Relaxed crystal structures

K2S3 (Cmc21), relaxed in r2SCAN:
{"group": "Cmc2_1", "cell": {"a": 7.308, "b": 10.032, "c": 7.442}, "sites": [["K", "4a", 0, 0.0793, 0], ["K", "4a", 0, 0.3943, 0.2289], ["S", "4a", 0, 0.2978, 0.6854], ["S", "8b", 0.2291, 0.342, 0.8432]]}
